Relaxed surfaces of Ta3VCs4N8 (P-4)

Miller indices refer to the conventional cell with roughly a = 6.2 Å, c = 8.7 Å. A slab's termination, or an adsorbate's site, needn't be the most stable one. Unless it was free, the lattice is the bulk crystal's, which may come from another functional.

A (101) slab (12 Cs, 24 N, 9 Ta and 3 V atoms), relaxed in r2SCAN with the first 16 atoms held:
48
Lattice="6.1464 0 0 0 10.6807 0 0 0 30.2498" pbc="T T F"
V 3.073 1.803 13.217
Ta 0 7.144 13.217
N 1.592 2.737 13.654
N 4.61 8.189 13.703
N 2.894 0.121 13.844
N 5.942 5.332 13.82
N 4.555 2.53 13.948
N 1.536 7.954 14.037
Ta 0 3.523 14.427
Ta 3.073 8.996 14.52
Cs 0 0.035 15.73
Cs 3.073 5.375 15.73
N 0.204 3.563 16.334
N 3.253 8.969 16.448
Cs 3.073 1.755 16.94
Cs 0 7.227 17.033
Ta 0.113 0.021 8.185
V 3.193 5.319 8.423
N 0.1 8.935 8.769
N 1.583 0.867 8.943
N 4.763 0.868 8.885
N 1.738 6.16 8.851
N 4.635 6.15 8.92
N 3.173 3.678 8.979
Ta 0.122 7.101 9.398
Ta 3.183 1.8 9.512
Cs 0.099 3.583 10.33
Cs 3.178 8.888 10.391
N 0.187 7.159 11.259
N 3.233 1.78 11.371
Cs 0.037 0.103 12.009
Cs 3.103 5.26 12.038
Ta 6.03 3.711 18.273
V 3.224 9.026 18.302
N 4.237 4.32 18.557
N 4.713 9.825 18.874
N 1.813 9.966 18.859
N 3.205 7.385 19.004
N 0.087 2.013 19.141
N 1.106 4.957 19.07
Ta 2.946 5.487 19.51
Ta 0.162 0.087 19.573
Cs 3.329 1.942 20.6
Cs 5.889 7.308 20.71
N 3.154 5.27 21.329
N 0.207 10.549 21.401
Cs 2.863 9.094 21.825
Cs 0.315 3.775 21.92

A (101) slab (12 Cs, 24 N, 9 Ta and 3 V atoms), relaxed in r2SCAN with the first 20 atoms held:
48
Lattice="6.1464 0 0 0 10.6807 0 0 0 31.367" pbc="T T F"
N 0.204 3.563 12.517
N 3.253 8.969 12.631
Cs 3.073 1.755 13.124
Cs 0 7.227 13.217
Ta 0 3.607 14.427
V 3.073 8.947 14.427
N 4.61 4.652 14.913
N 1.592 9.88 14.864
N 5.942 1.794 15.03
N 2.894 7.264 15.054
N 1.536 4.417 15.247
N 4.555 9.674 15.158
Ta 0 10.667 15.637
Ta 3.073 5.459 15.73
Cs 3.073 1.838 16.94
Cs 0 7.178 16.94
N 0.204 0.026 17.544
N 3.253 5.432 17.658
Cs 0 3.69 18.243
Cs 3.073 8.898 18.15
Cs 0.051 0.259 8.242
Ta 0.089 7.185 9.485
V 3.095 1.816 9.673
N 1.642 2.766 9.926
N 2.884 0.133 10.14
N 5.971 5.452 10.137
N 4.869 8.336 10.059
N 4.641 2.501 10.166
N 1.683 7.876 10.177
Ta 0.036 3.588 10.642
Ta 3.168 8.987 10.74
Cs 3.091 5.377 11.691
Cs 0.049 0.04 12.003
V 3.025 5.257 19.451
Ta 0.023 10.586 19.5
N 2.853 3.533 19.782
N 1.544 6.118 19.961
N 5.929 8.75 19.96
N 4.719 0.97 20.145
N 4.42 5.955 20.334
N 1.588 0.586 20.355
Ta 3.064 1.814 20.711
Ta 6.081 6.94 20.72
Cs 2.918 8.984 22.1
N 0.246 7.012 22.541
N 3.117 2.069 22.552
Cs 6.135 1.907 22.916
Cs 2.858 5.135 22.943

A (101) slab (12 Cs, 24 N, 9 Ta and 3 V atoms), relaxed in r2SCAN with the first 20 atoms held:
48
Lattice="6.1464 0 0 0 10.6807 0 0 0 31.367" pbc="T T F"
N 0.204 3.563 12.517
N 3.253 8.969 12.631
Cs 3.073 1.755 13.124
Cs 0 7.227 13.217
Ta 0 3.607 14.427
V 3.073 8.947 14.427
N 4.61 4.652 14.913
N 1.592 9.88 14.864
N 5.942 1.794 15.03
N 2.894 7.264 15.054
N 1.536 4.417 15.247
N 4.555 9.674 15.158
Ta 0 10.667 15.637
Ta 3.073 5.459 15.73
Cs 3.073 1.838 16.94
Cs 0 7.178 16.94
N 0.204 0.026 17.544
N 3.253 5.432 17.658
Cs 0 3.69 18.243
Cs 3.073 8.898 18.15
Cs 0.061 0.256 8.241
Ta 0.095 7.183 9.483
V 3.104 1.815 9.671
N 1.653 2.765 9.934
N 2.893 0.128 10.129
N 5.983 5.448 10.132
N 4.872 8.329 10.063
N 4.651 2.498 10.161
N 1.691 7.875 10.171
Ta 0.044 3.586 10.641
Ta 3.172 8.986 10.738
Cs 3.098 5.375 11.678
Cs 0.052 0.037 12
V 2.958 5.394 19.446
Ta 0.033 0.019 19.503
N 1.447 6.278 19.801
N 2.779 3.703 19.943
N 4.783 1.195 20.058
N 5.863 8.916 20.131
N 1.658 0.65 20.277
N 4.333 6.144 20.312
Ta 3.09 1.92 20.697
Ta 6.032 7.052 20.709
Cs 2.884 9.012 22.056
N 3.155 2.092 22.542
N 0.265 7.006 22.524
Cs 2.849 5.146 22.933
Cs 0.017 1.745 22.955

A (100) slab (8 Cs, 16 N, 6 Ta and 2 V atoms), relaxed in r2SCAN with the first 14 atoms held:
32
Lattice="6.1464 0 0 0 8.7349 0 0 0 28.7281" pbc="T T F"
N 4.61 1.135 12.596
Ta 0 0 12.8
Ta 3.073 2.265 12.8
Cs 0 4.367 12.8
Cs 3.073 6.47 12.8
N 1.536 1.135 13.004
N 5.942 7.6 14.336
N 3.253 3.352 14.392
N 1.592 5.383 15.694
Cs 3.073 0 15.873
Cs 0 2.265 15.873
V 3.073 4.367 15.873
Ta 0 6.47 15.873
N 4.555 5.383 16.053
Cs 3.034 7.476 7.583
N 6.041 7.756 8.307
N 1.581 5.347 9.416
Cs 6.132 1.705 9.689
N 4.426 5.457 9.715
Ta 6.128 6.554 9.66
V 3.012 4.491 9.817
N 2.889 3.427 11.226
N 0.186 7.566 11.293
N 2.893 3.261 17.251
N 0.188 7.603 17.464
N 4.774 1.145 18.825
Cs 3.095 6.076 18.809
Ta 3.104 2.248 18.889
Ta 0.04 8.71 18.993
N 1.545 1.023 19.207
N 3.21 3.467 20.23
Cs 0.063 3.296 20.892

A (201) slab (16 Cs, 32 N, 12 Ta and 4 V atoms), relaxed in r2SCAN with the first 28 atoms held:
64
Lattice="6.1464 0 0 0 18.5196 0 0 0 29.438" pbc="T T F"
Ta 3.073 8.336 12.23
Cs 0 17.596 12.229
N 5.942 4.62 12.551
N 0.204 13.879 12.551
V 3.073 1.06 12.927
Cs 0 10.32 12.927
N 1.592 2.077 13.095
N 4.555 1.958 13.434
Ta 0 3.044 13.625
Cs 3.073 12.304 13.625
N 2.894 18.13 13.988
N 3.253 8.834 14.092
Cs 3.073 5.18 14.377
Ta 0 14.44 14.377
N 4.61 15.578 14.561
N 1.536 15.442 14.946
Cs 0 7.316 15.128
Ta 3.073 16.576 15.129
N 5.942 12.859 15.45
N 0.204 3.6 15.45
Cs 0 0.04 15.826
V 3.073 9.3 15.826
N 1.592 10.317 15.994
N 4.555 10.198 16.333
Cs 3.073 2.024 16.524
Ta 0 11.284 16.524
N 2.894 7.851 16.887
N 3.253 17.074 16.991
Cs 0.023 1.794 7.818
N 3.06 1.706 8.5
Ta 0.031 16.498 8.523
N 4.713 17.579 8.749
N 1.466 17.564 8.937
Ta 3.114 0.113 9.355
N 6.094 15.048 9.753
V 3.116 11.436 10.241
N 1.703 12.426 10.34
N 4.572 12.326 10.56
Cs 3.081 3.691 10.681
Ta 0.056 13.411 10.748
Cs 3.101 15.491 11.117
N 2.979 10.009 11.223
N 3.235 0.495 11.252
Ta 6.14 6.209 11.558
N 4.638 7.285 11.81
N 1.511 7.187 12.079
Cs 3.06 13.116 17.142
Ta 6.033 4.122 17.298
N 4.396 5.084 17.407
N 1.219 5.327 17.957
Ta 2.944 6.251 18.033
Cs 0.009 15.256 17.973
N 5.944 2.487 18.326
N 0.214 11.864 18.273
V 3.113 17.632 18.685
Cs 5.971 8.055 18.755
N 1.682 18.478 19.102
Cs 2.897 10.069 19.274
N 4.543 18.292 19.346
Ta 6.139 0.997 19.527
N 3.288 6.947 19.716
Cs 5.851 4.661 20.792
N 0.057 1.673 21.208
Cs 3.071 1.217 21.799

A (112) slab (16 Cs, 32 N, 12 Ta and 4 V atoms), relaxed in r2SCAN with the first 28 atoms held:
64
Lattice="8.6923 0 0 0 12.3229 0 0 0 28.8663" pbc="T T F"
N 7.75 1.733 12.731
N 7.518 4.853 12.739
N 7.772 7.77 12.686
Cs 2.173 9.245 12.746
Ta 6.519 9.245 12.746
N 7.461 10.915 12.67
Ta 0 0.06 12.803
Cs 4.346 0.06 12.803
V 0 6.222 12.803
Cs 4.346 6.222 12.803
Cs 2.173 3.198 12.86
Ta 6.519 3.198 12.86
N 0.921 6.113 14.351
N 5.577 9.178 14.416
N 5.521 3.086 14.515
N 0.942 12.319 14.476
N 3.172 1.787 15.82
N 3.425 4.704 15.767
Ta 2.173 6.18 15.826
Cs 6.519 6.18 15.827
N 3.115 7.849 15.751
N 3.404 10.99 15.811
Ta 2.173 0.133 15.941
Cs 6.519 0.133 15.941
Cs 0 3.156 15.884
V 4.346 3.156 15.884
Cs 0 9.318 15.884
Ta 4.346 9.318 15.884
Cs 1.202 9.217 7.633
Cs 1.109 3.05 7.753
N 0.832 6.168 8.448
N 0.933 12.265 8.399
N 3.37 1.584 9.49
N 3.235 4.525 9.552
N 3.228 7.808 9.617
N 3.376 10.638 9.551
Ta 4.399 3.102 9.682
Cs 6.976 12.215 9.724
Ta 2.208 12.277 9.691
Ta 2.085 6.155 9.756
V 4.23 9.178 9.806
Cs 6.944 6.257 9.87
N 5.292 9.125 11.224
N 5.263 3.118 11.363
N 1.31 12.283 11.406
N 1.167 6.13 11.461
N 5.328 3.087 17.362
N 1.11 6.093 17.474
N 5.43 9.231 17.456
N 1.167 0.059 17.627
V 8.597 0.061 18.877
Cs 2.612 3.018 18.868
N 7.627 1.468 18.986
Ta 6.423 3.086 18.955
Ta 0.05 6.145 19.042
Ta 6.528 9.294 19.042
Cs 2.659 9.434 19.009
N 7.55 4.738 19.075
N 7.691 10.945 19.056
N 7.725 7.681 19.164
N 5.27 3.053 20.354
N 5.367 9.323 20.436
Cs 5.45 6.191 20.959
Cs 5.613 0.04 21.14
